Relaxed structures from a DFT study of the aqueous oxidation of the Si-Si bond of SiH2(SiH3)-SiH3 (a cluster model of silicon) by Cl2; 3 further explicit waters, one-step oxidation

They can include metastable forms and fragments. Learned potentials proposed many of the starting structures.

The reactants' complex (2 Cl, 14 H, 3 O and 3 Si atoms, singlet), relaxed in B3LYP-D4 in a continuum of water:
22
pbc="F F F"
Si -0.14 1.631 1.341
Si -1.34 -0.386 1.403
Si -0.242 -1.954 2.763
Cl 1.498 -1.698 -1.009
Cl 0.442 -3.464 -0.693
O -1.326 -0.005 -2.88
O 0.723 1.803 -2.562
O 2.724 0.389 -1.41
H -0.234 2.306 2.663
H -0.678 2.551 0.304
H 1.294 1.379 1.05
H -1.515 -0.924 0.028
H -2.697 -0.124 1.96
H 1.172 -2.117 2.342
H -0.914 -3.279 2.717
H -0.257 -1.47 4.17
H -1.551 -0.434 -2.038
H -2.159 0.391 -3.18
H -0.05 1.193 -2.65
H 0.408 2.532 -2.007
H 2.846 0.734 -0.511
H 1.999 0.946 -1.801

The products' complex (2 Cl, 14 H, 3 O and 3 Si atoms, singlet), relaxed in B3LYP-D4 in a continuum of water:
22
pbc="F F F"
Si 1.968 0.032 -1.092
Si 2.359 1.325 0.825
Si -1.744 2.037 0.306
Cl 3.492 3.022 0.146
Cl 0.695 -0.993 1.89
O -1.69 0.395 0.605
O -0.379 -3.042 -0.178
O -2.252 -1.59 -0.909
H 2.567 -1.317 -0.935
H 2.609 0.691 -2.264
H 0.519 -0.097 -1.37
H 3.256 0.721 1.83
H 1.181 1.966 1.439
H -0.682 2.436 -0.648
H -1.579 2.785 1.574
H -3.078 2.285 -0.283
H -3.103 -1.993 -0.661
H -0.91 0.003 1.091
H 0.077 -2.464 0.488
H 0.27 -3.189 -0.886
H -2.117 -0.753 -0.33
H -1.46 -2.262 -0.636
